Relaxed structures from a DFT study of Ga on Mo's site in free-standing monolayer 2H-MoS2

They can include metastable forms and reference structures, such as a clean host or a free molecule. Learned potentials proposed many of the starting structures, and made any amorphous part.

A slab (GaMo35S72, charge +1, net moment 4 μB), relaxed in r2SCAN+rVV10:
108
Lattice="19.0338 0 0 -9.5169 16.4837 0 0 0 19" pbc="T T F"
S 6.35 1.829 7.946
S 9.52 1.83 7.946
S 12.689 1.829 7.945
S -1.59 4.621 7.932
S 1.596 4.62 7.932
S 4.763 4.579 7.946
S 7.934 4.577 7.948
S 11.105 4.577 7.948
S 14.276 4.578 7.945
S -3.172 7.333 7.944
S 0.003 7.34 7.945
S 3.177 7.333 7.944
S 6.348 7.323 7.946
S 9.52 7.323 7.948
S 12.691 7.323 7.946
S -4.748 10.064 7.944
S -1.581 10.072 7.943
S 1.586 10.072 7.943
S 4.754 10.064 7.944
S 7.932 10.068 7.945
S 11.107 10.068 7.946
S -6.307 12.79 7.932
S -3.155 12.81 7.945
S 0.003 12.815 7.943
S 3.161 12.81 7.945
S 6.313 12.79 7.932
S -4.714 15.549 7.932
S 4.719 15.549 7.932
S -1.574 15.562 7.944
S 1.579 15.562 7.944
S 3.167 1.824 7.959
S 15.872 1.825 7.959
S 0.003 1.9 7.954
S 9.52 12.827 7.959
S -7.866 15.53 7.954
S 7.872 15.53 7.954
Mo 9.52 -0.002 9.5
Mo 4.768 2.749 9.5
Mo 7.935 2.744 9.5
Mo 11.105 2.744 9.5
Mo 14.271 2.749 9.5
Mo -1.601 2.828 9.5
Mo 1.607 2.828 9.5
Mo -3.173 5.509 9.5
Mo 0.003 5.515 9.5
Mo 3.179 5.509 9.5
Mo 6.347 5.493 9.5
Mo 9.52 5.492 9.5
Mo 12.692 5.493 9.5
Mo -4.756 8.239 9.5
Mo -1.585 8.248 9.5
Mo 1.59 8.248 9.5
Mo 4.762 8.239 9.5
Mo 7.932 8.239 9.5
Mo 11.107 8.239 9.5
Mo -6.329 10.975 9.5
Mo -3.163 10.981 9.5
Mo 0.003 10.987 9.5
Mo 3.169 10.981 9.5
Mo 6.334 10.975 9.5
Mo 9.52 10.979 9.5
Mo -7.865 13.677 9.5
Mo -4.736 13.722 9.5
Mo -1.576 13.731 9.5
Mo 1.581 13.731 9.5
Mo 4.741 13.722 9.5
Mo 7.871 13.677 9.5
Ga -9.514 16.481 9.498
Mo -6.261 16.455 9.5
Mo -3.153 16.476 9.5
Mo 3.159 16.476 9.5
Mo 6.267 16.455 9.5
S 3.167 1.824 11.041
S 15.872 1.824 11.041
S 0.003 1.9 11.045
S 9.52 12.827 11.041
S -7.866 15.53 11.046
S 7.872 15.53 11.045
S 6.35 1.829 11.054
S 9.52 1.83 11.054
S 12.689 1.829 11.054
S -1.59 4.62 11.068
S 1.596 4.62 11.068
S 4.763 4.578 11.055
S 7.934 4.576 11.052
S 11.106 4.576 11.052
S 14.276 4.578 11.054
S -3.172 7.333 11.056
S 0.003 7.34 11.055
S 3.177 7.333 11.056
S 6.348 7.323 11.054
S 9.52 7.323 11.052
S 12.691 7.323 11.054
S -4.748 10.064 11.056
S -1.581 10.072 11.057
S 1.586 10.072 11.057
S 4.754 10.064 11.056
S 7.933 10.068 11.054
S 11.107 10.068 11.054
S -6.307 12.79 11.068
S -3.155 12.81 11.055
S 0.003 12.815 11.057
S 3.161 12.81 11.055
S 6.313 12.79 11.068
S -4.714 15.549 11.068
S 4.72 15.549 11.068
S -1.574 15.562 11.056
S 1.579 15.562 11.056

A slab (GaMo35S72, charge +1, net moment 2 μB), relaxed in HSE06:
108
Lattice="18.902 0 0 -9.451 16.3696 0 0 0 19" pbc="T T F"
S 12.603 1.813 7.742
S 15.802 1.79 7.738
S 14.182 4.548 7.742
S -1.571 4.632 7.741
S 4.654 15.414 7.741
S 6.294 1.815 7.811
S 9.446 1.818 7.768
S 0.026 1.941 7.846
S 4.738 4.538 7.801
S 7.88 4.542 7.779
S 11.028 4.546 7.758
S 1.61 4.594 7.782
S -3.157 7.301 7.76
S 0.006 7.306 7.765
S 3.161 7.286 7.776
S 6.31 7.27 7.782
S 9.457 7.274 7.779
S 12.599 7.28 7.768
S -4.738 10.022 7.792
S -1.588 10.021 7.773
S 1.567 10.008 7.768
S 4.721 9.988 7.776
S 7.89 9.998 7.801
S 11.026 10.011 7.811
S -3.179 12.748 7.816
S -0.022 12.735 7.773
S 3.126 12.711 7.764
S 6.277 12.678 7.781
S 7.783 15.375 7.844
S -1.597 15.462 7.792
S 1.549 15.453 7.76
S 3.15 1.784 7.885
S 9.481 12.749 7.884
S -6.327 12.767 7.875
S -4.77 15.465 7.875
S -8.108 15.594 8.219
Mo 9.449 0.002 9.321
Mo 7.89 2.729 9.334
Mo 11.037 2.724 9.303
Mo 14.195 2.718 9.275
Mo -1.539 2.834 9.267
Mo 12.611 5.449 9.303
Mo -3.157 5.477 9.301
Mo 0.008 5.5 9.319
Mo 3.17 5.489 9.34
Mo 6.314 5.458 9.335
Mo 9.461 5.45 9.319
Mo -1.578 8.2 9.315
Mo 1.578 8.199 9.321
Mo 4.729 8.182 9.328
Mo 7.881 8.172 9.335
Mo 11.033 8.172 9.334
Mo 14.174 8.186 9.321
Mo -3.152 10.913 9.342
Mo -0.007 10.917 9.321
Mo 3.139 10.904 9.321
Mo 6.283 10.879 9.34
Mo -1.576 13.643 9.342
Mo 1.56 13.636 9.315
Mo 4.692 13.613 9.318
Mo 6.227 16.285 9.266
Mo 3.129 16.366 9.301
Mo 6.314 0.002 9.372
Mo 4.746 2.74 9.378
Mo 1.622 2.838 9.374
Mo 9.451 10.889 9.378
Mo 12.606 10.9 9.372
Mo 7.804 13.546 9.372
Mo -4.721 13.639 9.41
Mo -7.837 13.578 9.514
Mo -6.227 16.367 9.514
Ga -9.31 16.29 10.145
S 12.625 1.823 10.84
S 15.802 1.789 10.782
S 14.185 4.525 10.84
S 6.339 1.834 10.91
S 9.476 1.821 10.868
S 7.897 4.549 10.878
S 11.043 4.537 10.856
S -1.585 4.602 10.856
S 1.591 4.645 10.905
S 4.748 4.578 10.9
S -3.153 7.281 10.861
S -0.003 7.306 10.87
S 3.155 7.303 10.882
S 6.306 7.272 10.882
S 9.46 7.256 10.878
S 12.612 7.252 10.868
S -4.71 9.976 10.893
S -1.571 10.002 10.877
S 1.567 10.008 10.872
S 4.704 9.986 10.882
S 7.86 9.969 10.899
S 11.032 9.963 10.91
S -3.118 12.713 10.912
S 0.003 12.729 10.876
S 3.122 12.719 10.869
S 6.224 12.669 10.904
S 4.673 15.441 10.855
S -1.544 15.46 10.893
S 1.569 15.459 10.861
S 3.176 1.882 10.96
S 0.007 2.032 10.971
S -6.238 12.649 10.986
S 9.408 12.678 10.959
S 7.696 15.348 10.969
S -4.622 15.447 10.986
S -7.615 15.309 11.262

A slab (GaMo35S72, charge +1, net moment 2 μB), relaxed in HSE06:
108
Lattice="18.902 0 0 -9.451 16.3696 0 0 0 19" pbc="T T F"
S 6.317 1.824 7.949
S 9.452 1.824 7.949
S 12.587 1.824 7.949
S -1.583 4.576 7.941
S 1.585 4.576 7.941
S 4.737 4.554 7.949
S 7.881 4.554 7.95
S 11.023 4.554 7.95
S 14.167 4.554 7.95
S -3.153 7.28 7.949
S 3.155 7.28 7.948
S 6.306 7.279 7.948
S 12.598 7.279 7.948
S -1.571 9.999 7.947
S 1.573 9.999 7.947
S 7.883 10.008 7.949
S 11.02 10.008 7.949
S -6.246 12.699 7.936
S -3.127 12.72 7.948
S 0.001 12.724 7.947
S 3.128 12.72 7.948
S 6.248 12.699 7.936
S -4.661 15.447 7.937
S 4.662 15.447 7.937
S -1.557 15.457 7.946
S 1.558 15.457 7.946
S 3.164 1.823 7.962
S 15.74 1.823 7.962
S 0.001 1.856 7.957
S 0.001 7.281 7.951
S 9.452 7.281 7.951
S -4.719 9.995 7.951
S 4.72 9.995 7.951
S 9.452 12.777 7.973
S -7.769 15.41 7.958
S 7.77 15.409 7.958
Mo 9.452 0.002 9.499
Mo 12.57 -0.001 9.499
Mo 4.745 2.736 9.499
Mo 7.883 2.734 9.499
Mo 11.02 2.734 9.499
Mo 14.158 2.736 9.499
Mo -1.602 2.791 9.5
Mo 1.603 2.791 9.5
Mo -3.156 5.467 9.499
Mo 0.001 5.465 9.499
Mo 3.158 5.467 9.499
Mo 6.308 5.465 9.499
Mo 9.452 5.463 9.499
Mo 12.596 5.465 9.499
Mo -1.576 8.186 9.499
Mo 1.578 8.186 9.499
Mo 4.729 8.181 9.499
Mo 7.876 8.192 9.499
Mo 11.028 8.192 9.499
Mo 14.174 8.182 9.499
Mo -6.294 10.905 9.5
Mo -3.14 10.905 9.499
Mo 0.001 10.907 9.499
Mo 3.141 10.905 9.499
Mo 6.296 10.904 9.5
Mo 9.452 10.92 9.5
Mo -7.767 13.597 9.5
Mo -4.693 13.628 9.5
Mo -1.563 13.637 9.499
Mo 1.565 13.637 9.499
Mo 4.694 13.628 9.5
Mo 7.768 13.597 9.501
Mo -6.192 16.355 9.5
Mo -3.118 16.368 9.499
Mo 6.194 16.355 9.5
Ga 9.452 16.361 9.499
S 3.164 1.823 11.037
S 6.317 1.824 11.049
S 9.452 1.824 11.049
S 12.587 1.824 11.05
S 15.74 1.823 11.037
S 0 1.857 11.042
S 4.737 4.555 11.048
S 7.881 4.554 11.048
S 11.023 4.554 11.048
S 14.167 4.555 11.049
S -3.153 7.28 11.049
S 0.001 7.281 11.047
S 3.155 7.28 11.049
S 6.306 7.279 11.05
S 9.452 7.281 11.047
S -4.718 9.994 11.048
S 4.72 9.994 11.047
S 9.452 12.777 11.028
S -7.77 15.411 11.041
S 7.771 15.41 11.043
S -1.583 4.576 11.057
S 1.585 4.576 11.057
S 12.598 7.279 11.05
S -1.571 9.998 11.051
S 1.572 9.998 11.051
S 7.883 10.008 11.051
S 11.021 10.008 11.05
S -6.245 12.698 11.064
S -3.126 12.719 11.05
S 0.001 12.724 11.05
S 3.128 12.719 11.05
S 6.247 12.698 11.064
S -4.661 15.447 11.062
S 4.662 15.447 11.062
S -1.557 15.456 11.052
S 1.558 15.457 11.052

A slab (GaMo35S72, charge +1), relaxed in HSE06:
108
Lattice="18.902 0 0 -9.451 16.3696 0 0 0 19" pbc="T T F"
S 7.664 15.337 7.744
S 12.598 1.832 7.836
S 14.186 4.553 7.85
S 4.705 9.971 7.843
S 7.886 9.995 7.836
S 3.099 12.702 7.825
S 6.218 12.65 7.784
S 4.614 15.429 7.784
S 1.536 15.458 7.843
S 6.292 1.824 7.916
S 9.44 1.824 7.863
S 15.803 1.829 7.852
S 4.726 4.537 7.916
S 7.873 4.545 7.873
S -1.551 4.574 7.903
S 11.026 4.551 7.851
S -3.145 7.277 7.868
S 0.007 7.265 7.89
S 3.146 7.255 7.882
S 6.3 7.263 7.863
S 9.454 7.273 7.851
S 12.605 7.277 7.851
S -4.721 10.007 7.868
S -1.58 10 7.868
S 1.559 9.985 7.86
S 11.036 10.009 7.85
S -6.265 12.739 7.903
S -3.155 12.743 7.89
S -0.024 12.727 7.86
S 9.486 12.772 7.852
S -1.595 15.466 7.883
S 3.145 1.815 8.002
S 1.591 4.506 7.96
S -4.753 15.493 7.961
S -0.016 1.727 8.164
S -7.962 15.492 8.164
Mo 7.77 13.587 9.293
Mo 6.201 16.305 9.293
Mo 9.448 0.003 9.413
Mo 12.574 -0.001 9.377
Mo 7.89 2.737 9.433
Mo 11.031 2.73 9.397
Mo 14.181 2.728 9.385
Mo 6.315 5.465 9.433
Mo 9.458 5.46 9.406
Mo 12.605 5.457 9.399
Mo 15.743 5.464 9.423
Mo -1.574 8.189 9.424
Mo 1.578 8.187 9.428
Mo 4.727 8.18 9.413
Mo 7.879 8.188 9.397
Mo 11.029 8.187 9.399
Mo 14.174 8.183 9.409
Mo -3.146 10.911 9.424
Mo -0.005 10.91 9.413
Mo 3.137 10.902 9.393
Mo 6.286 10.889 9.377
Mo 9.452 10.917 9.386
Mo 12.603 10.901 9.424
Mo -1.572 13.642 9.428
Mo 1.559 13.635 9.393
Mo 4.681 13.615 9.352
Mo 6.323 0.003 9.466
Mo 4.752 2.743 9.497
Mo -1.558 2.821 9.486
Mo 0.005 5.477 9.471
Mo 3.165 5.474 9.466
Mo -7.786 13.609 9.486
Mo -4.705 13.635 9.472
Mo 3.212 0.043 9.589
Mo 1.643 2.759 9.589
Ga 0.239 0.137 10.128
S 12.609 1.817 10.935
S 15.752 1.755 10.91
S 11.033 4.548 10.948
S 9.455 7.281 10.948
S 4.722 10.005 10.944
S 7.878 10.011 10.935
S 3.137 12.724 10.932
S 6.259 12.714 10.903
S 9.396 12.764 10.909
S 4.69 15.433 10.902
S 7.765 15.395 10.873
S 1.575 15.456 10.944
S 6.354 1.83 11.014
S 9.475 1.823 10.964
S 14.164 4.532 10.953
S -1.606 4.626 11.017
S 4.762 4.588 11.014
S 7.901 4.561 10.973
S -3.163 7.286 10.965
S 0 7.311 10.992
S 3.164 7.306 10.987
S 6.316 7.294 10.964
S 12.596 7.272 10.951
S -4.722 9.987 10.965
S -1.572 10.005 10.971
S 1.576 10.013 10.962
S 11.007 10 10.953
S -6.247 12.666 11.018
S -3.119 12.714 10.992
S 0.009 12.728 10.962
S -1.541 15.456 10.987
S 3.234 1.867 11.115
S 1.607 4.629 11.055
S -4.638 15.446 11.055
S -0.027 2.089 11.256
S -7.655 15.301 11.256

A slab (GaMo35S72, charge +1), relaxed in HSE06:
108
Lattice="18.902 0 0 -9.451 16.3696 0 0 0 19" pbc="T T F"
S 12.602 1.813 7.741
S 15.801 1.79 7.736
S 14.182 4.548 7.741
S -1.572 4.634 7.739
S 4.652 15.414 7.74
S 6.294 1.814 7.812
S 9.445 1.818 7.768
S 0.025 1.944 7.842
S 4.737 4.537 7.802
S 7.879 4.542 7.779
S 11.027 4.546 7.758
S 1.609 4.594 7.782
S -3.157 7.302 7.76
S 0.006 7.308 7.765
S 3.161 7.286 7.776
S 6.31 7.27 7.782
S 9.457 7.274 7.779
S 12.599 7.281 7.768
S -4.738 10.022 7.793
S -1.588 10.021 7.774
S 1.567 10.008 7.769
S 4.721 9.989 7.776
S 7.89 9.998 7.801
S 11.027 10.011 7.811
S -3.178 12.748 7.817
S -0.022 12.734 7.775
S 3.125 12.711 7.765
S 6.278 12.68 7.782
S 7.78 15.376 7.841
S -1.597 15.461 7.793
S 1.548 15.453 7.76
S 3.149 1.785 7.886
S 9.48 12.75 7.886
S -6.328 12.767 7.878
S -4.77 15.465 7.878
S -8.104 15.59 8.221
Mo 9.448 0.002 9.321
Mo 7.889 2.729 9.335
Mo 11.037 2.724 9.302
Mo 14.194 2.717 9.273
Mo -1.539 2.836 9.264
Mo 12.61 5.449 9.302
Mo -3.158 5.477 9.3
Mo 0.007 5.501 9.317
Mo 3.17 5.488 9.34
Mo 6.314 5.458 9.335
Mo 9.461 5.45 9.319
Mo -1.578 8.2 9.315
Mo 1.578 8.199 9.322
Mo 4.729 8.183 9.328
Mo 7.881 8.172 9.335
Mo 11.032 8.172 9.334
Mo 14.174 8.186 9.321
Mo -3.152 10.913 9.343
Mo -0.006 10.917 9.323
Mo 3.139 10.904 9.322
Mo 6.283 10.88 9.34
Mo -1.576 13.642 9.343
Mo 1.56 13.636 9.316
Mo 4.691 13.613 9.318
Mo 6.227 16.283 9.264
Mo 3.129 16.366 9.301
Mo 6.314 0.002 9.373
Mo 4.746 2.739 9.379
Mo 1.622 2.837 9.373
Mo 9.452 10.889 9.378
Mo 12.606 10.899 9.373
Mo 7.807 13.546 9.374
Mo -4.72 13.638 9.412
Mo -7.837 13.579 9.518
Mo -6.229 16.366 9.517
Ga -9.311 16.293 10.145
S 12.625 1.823 10.839
S 15.803 1.789 10.78
S 14.185 4.524 10.839
S 6.339 1.834 10.911
S 9.476 1.822 10.868
S 7.897 4.549 10.878
S 11.043 4.537 10.855
S -1.586 4.603 10.855
S 1.59 4.644 10.904
S 4.748 4.578 10.9
S -3.153 7.281 10.86
S -0.003 7.306 10.87
S 3.155 7.303 10.882
S 6.306 7.272 10.882
S 9.46 7.256 10.878
S 12.611 7.252 10.867
S -4.71 9.975 10.894
S -1.571 10.002 10.878
S 1.567 10.008 10.873
S 4.705 9.986 10.882
S 7.86 9.969 10.899
S 11.032 9.963 10.911
S -3.117 12.712 10.914
S 0.004 12.728 10.878
S 3.123 12.719 10.87
S 6.224 12.671 10.904
S 4.673 15.442 10.855
S -1.543 15.46 10.894
S 1.569 15.46 10.861
S 3.175 1.885 10.962
S 0.004 2.035 10.97
S -6.236 12.648 10.987
S 9.406 12.676 10.962
S -4.621 15.446 10.987
S 7.695 15.35 10.969
S -7.617 15.31 11.264

A slab (GaMo35S72, net moment 3 μB), relaxed in HSE06:
108
Lattice="18.902 0 0 -9.451 16.3696 0 0 0 19" pbc="T T F"
S -1.584 4.597 7.938
S 1.584 4.597 7.938
S -3.154 7.288 7.949
S 3.153 7.287 7.949
S -4.717 9.995 7.95
S -1.572 10.006 7.949
S 1.572 10.006 7.949
S 4.716 9.995 7.95
S -6.262 12.699 7.939
S 0 12.728 7.949
S 6.261 12.699 7.939
S -4.678 15.442 7.939
S 4.677 15.442 7.939
S -1.564 15.457 7.95
S 1.563 15.457 7.95
S 3.147 1.817 7.968
S 6.307 1.82 7.952
S 9.451 1.82 7.951
S 12.595 1.82 7.952
S 15.755 1.817 7.968
S 0 1.9 7.961
S 7.877 4.548 7.952
S 11.024 4.548 7.952
S 4.73 4.551 7.951
S 14.172 4.551 7.952
S 0 7.295 7.95
S 6.302 7.274 7.951
S 9.451 7.273 7.952
S 12.6 7.275 7.951
S 7.874 9.997 7.952
S 11.027 9.997 7.952
S -3.134 12.722 7.951
S 3.133 12.722 7.951
S 9.451 12.736 7.968
S -7.804 15.419 7.961
S 7.804 15.419 7.96
Ga -0.001 0 9.495
Mo 9.45 0 9.5
Mo 4.735 2.734 9.5
Mo 7.879 2.729 9.5
Mo 11.023 2.729 9.5
Mo 14.167 2.733 9.5
Mo -1.595 2.82 9.5
Mo 1.595 2.82 9.5
Mo -3.157 5.477 9.5
Mo 0 5.484 9.5
Mo 3.156 5.477 9.5
Mo 6.302 5.459 9.5
Mo 9.451 5.456 9.5
Mo 12.599 5.459 9.5
Mo -4.726 8.185 9.5
Mo -1.577 8.195 9.5
Mo 1.576 8.195 9.5
Mo 4.726 8.184 9.5
Mo 7.874 8.182 9.5
Mo 11.027 8.182 9.5
Mo -6.286 10.898 9.5
Mo -3.143 10.907 9.5
Mo 0 10.913 9.5
Mo 3.142 10.907 9.5
Mo 6.286 10.897 9.5
Mo 9.451 10.902 9.5
Mo -7.807 13.578 9.5
Mo -4.703 13.628 9.5
Mo -1.566 13.637 9.5
Mo 1.566 13.637 9.5
Mo 4.702 13.628 9.5
Mo 7.806 13.578 9.5
Mo -6.211 16.341 9.5
Mo 6.211 16.341 9.5
Mo -3.13 16.364 9.5
Mo 3.129 16.365 9.5
S 3.146 1.817 11.032
S 6.306 1.821 11.048
S 9.451 1.82 11.049
S 12.595 1.82 11.048
S 15.755 1.816 11.032
S 0 1.9 11.038
S 7.877 4.548 11.048
S 11.024 4.548 11.048
S 4.73 4.552 11.048
S 14.172 4.551 11.048
S 0 7.295 11.049
S 6.302 7.274 11.049
S 9.451 7.273 11.048
S 12.6 7.275 11.049
S 7.874 9.997 11.048
S 11.027 9.997 11.049
S -3.134 12.722 11.05
S 3.133 12.722 11.05
S 9.451 12.736 11.032
S -7.808 15.421 11.036
S 7.806 15.42 11.037
S -1.584 4.598 11.061
S 1.584 4.597 11.061
S -3.153 7.287 11.05
S 3.153 7.287 11.05
S -4.717 9.995 11.051
S -1.572 10.005 11.051
S 1.572 10.005 11.051
S 4.716 9.995 11.051
S -6.262 12.7 11.062
S 0 12.728 11.051
S 6.261 12.699 11.061
S -4.678 15.442 11.062
S 4.677 15.442 11.061
S -1.564 15.456 11.051
S 1.563 15.457 11.05

A slab (GaMo35S72, net moment 1 μB), relaxed in HSE06:
108
Lattice="18.902 0 0 -9.451 16.3696 0 0 0 19" pbc="T T F"
S -1.583 4.596 7.94
S 1.584 4.597 7.939
S -3.153 7.287 7.949
S 3.154 7.287 7.949
S -4.716 9.995 7.95
S -1.571 10.005 7.949
S 1.572 10.005 7.949
S 4.717 9.995 7.949
S -6.26 12.699 7.94
S 0.001 12.728 7.949
S 6.261 12.698 7.939
S -4.676 15.442 7.939
S 4.679 15.443 7.94
S -1.563 15.456 7.95
S 1.564 15.456 7.95
S 3.148 1.816 7.968
S 6.307 1.82 7.952
S 9.451 1.82 7.951
S 12.595 1.82 7.952
S 15.754 1.818 7.967
S 0.001 1.898 7.963
S 7.878 4.548 7.952
S 11.025 4.548 7.952
S 4.731 4.552 7.951
S 14.172 4.552 7.952
S 0 7.295 7.95
S 6.302 7.274 7.951
S 9.451 7.273 7.952
S 12.6 7.275 7.951
S 7.874 9.997 7.952
S 11.028 9.997 7.952
S -3.133 12.722 7.951
S 3.134 12.722 7.951
S 9.452 12.735 7.968
S -7.8 15.416 7.96
S 7.806 15.418 7.962
Mo 9.451 0 9.5
Mo 4.735 2.734 9.5
Mo 7.879 2.729 9.5
Mo 11.023 2.729 9.5
Mo 14.167 2.733 9.5
Mo -1.597 2.816 9.501
Mo 1.595 2.82 9.5
Mo -3.157 5.477 9.5
Mo 0.001 5.484 9.5
Mo 3.157 5.477 9.5
Mo 6.303 5.459 9.5
Mo 9.451 5.456 9.5
Mo 12.599 5.459 9.5
Mo -4.725 8.184 9.5
Mo -1.576 8.194 9.5
Mo 1.577 8.194 9.5
Mo 4.726 8.184 9.5
Mo 7.875 8.182 9.5
Mo 11.028 8.182 9.5
Mo -6.285 10.897 9.5
Mo -3.142 10.907 9.5
Mo 0.001 10.913 9.5
Mo 3.143 10.907 9.5
Mo 6.286 10.896 9.5
Mo 9.451 10.902 9.5
Mo -7.806 13.577 9.5
Mo -4.701 13.627 9.5
Mo -1.565 13.637 9.5
Mo 1.567 13.637 9.5
Mo 4.702 13.627 9.5
Mo 7.807 13.578 9.5
Mo -6.21 16.342 9.5
Mo 6.213 16.344 9.5
Ga -9.446 16.367 9.496
Mo -3.129 16.364 9.5
Mo 3.129 16.365 9.5
S 3.148 1.816 11.032
S 6.307 1.821 11.048
S 9.451 1.82 11.049
S 12.595 1.82 11.049
S 15.754 1.817 11.033
S 0.001 1.899 11.037
S 7.878 4.548 11.048
S 11.025 4.548 11.048
S 4.73 4.552 11.048
S 14.172 4.552 11.048
S 0 7.295 11.049
S 6.302 7.274 11.049
S 9.451 7.273 11.048
S 12.6 7.274 11.049
S 7.874 9.997 11.049
S 11.028 9.997 11.049
S -3.132 12.721 11.05
S 3.134 12.722 11.05
S 9.452 12.736 11.033
S -7.803 15.418 11.037
S 7.808 15.419 11.037
S -1.583 4.596 11.06
S 1.585 4.598 11.061
S -3.153 7.287 11.05
S 3.154 7.287 11.05
S -4.716 9.994 11.051
S -1.571 10.005 11.051
S 1.572 10.005 11.051
S 4.717 9.994 11.051
S -6.26 12.699 11.061
S 0.001 12.728 11.051
S 6.261 12.698 11.061
S -4.677 15.442 11.061
S 4.679 15.443 11.06
S -1.563 15.456 11.051
S 1.564 15.456 11.051

A slab (GaMo35S72, net moment 1 μB), relaxed in HSE06:
108
Lattice="18.902 0 0 -9.451 16.3696 0 0 0 19" pbc="T T F"
S -1.584 4.598 7.939
S 1.584 4.598 7.939
S -3.154 7.288 7.949
S 3.153 7.288 7.95
S -4.717 9.996 7.95
S -1.572 10.006 7.949
S 1.572 10.006 7.949
S 4.716 9.995 7.949
S -6.262 12.7 7.94
S 0 12.728 7.949
S 6.262 12.699 7.94
S -4.677 15.442 7.939
S 4.676 15.442 7.938
S -1.563 15.456 7.949
S 1.562 15.456 7.949
S 3.147 1.818 7.968
S 6.307 1.82 7.952
S 9.451 1.82 7.951
S 12.595 1.82 7.951
S 15.756 1.818 7.968
S 0 1.903 7.961
S 7.877 4.548 7.952
S 11.025 4.548 7.952
S 4.73 4.551 7.952
S 14.172 4.552 7.952
S 0 7.296 7.95
S 6.302 7.274 7.951
S 9.451 7.273 7.952
S 12.6 7.275 7.951
S 7.874 9.997 7.952
S 11.028 9.997 7.952
S -3.134 12.722 7.951
S 3.133 12.722 7.95
S 9.451 12.734 7.967
S -7.805 15.42 7.962
S 7.805 15.42 7.961
Ga -0.001 0.005 9.496
Mo 9.451 0 9.5
Mo 4.735 2.733 9.5
Mo 7.879 2.729 9.5
Mo 11.023 2.729 9.5
Mo 14.167 2.733 9.5
Mo -1.596 2.82 9.5
Mo 1.596 2.82 9.5
Mo -3.157 5.478 9.5
Mo 0 5.485 9.5
Mo 3.157 5.477 9.5
Mo 6.303 5.459 9.5
Mo 9.451 5.456 9.5
Mo 12.599 5.459 9.5
Mo -4.726 8.185 9.5
Mo -1.577 8.195 9.5
Mo 1.576 8.195 9.5
Mo 4.726 8.185 9.5
Mo 7.875 8.182 9.5
Mo 11.027 8.182 9.5
Mo -6.286 10.898 9.5
Mo -3.143 10.907 9.5
Mo 0 10.913 9.5
Mo 3.142 10.907 9.5
Mo 6.286 10.897 9.5
Mo 9.451 10.902 9.5
Mo -7.811 13.578 9.5
Mo -4.702 13.628 9.5
Mo -1.566 13.637 9.5
Mo 1.566 13.637 9.5
Mo 4.701 13.628 9.5
Mo 7.81 13.578 9.5
Mo -6.211 16.341 9.5
Mo 6.211 16.34 9.499
Mo -3.129 16.365 9.5
Mo 3.128 16.365 9.5
S 3.146 1.818 11.032
S 6.307 1.82 11.049
S 9.451 1.82 11.049
S 12.595 1.82 11.048
S 15.756 1.817 11.031
S 0 1.904 11.039
S 7.877 4.548 11.048
S 11.025 4.548 11.048
S 4.73 4.552 11.048
S 14.172 4.551 11.048
S 0 7.296 11.05
S 6.302 7.274 11.049
S 9.451 7.273 11.048
S 12.6 7.275 11.049
S 7.874 9.997 11.049
S 11.028 9.997 11.049
S -3.134 12.722 11.05
S 3.133 12.722 11.05
S 9.45 12.735 11.033
S -7.808 15.423 11.035
S 7.806 15.422 11.036
S -1.584 4.598 11.061
S 1.584 4.598 11.061
S -3.153 7.288 11.05
S 3.153 7.288 11.051
S -4.717 9.995 11.051
S -1.572 10.006 11.051
S 1.572 10.006 11.051
S 4.716 9.995 11.051
S -6.263 12.701 11.06
S 0 12.728 11.051
S 6.262 12.7 11.06
S -4.678 15.442 11.062
S 4.677 15.442 11.061
S -1.563 15.456 11.051
S 1.563 15.457 11.05
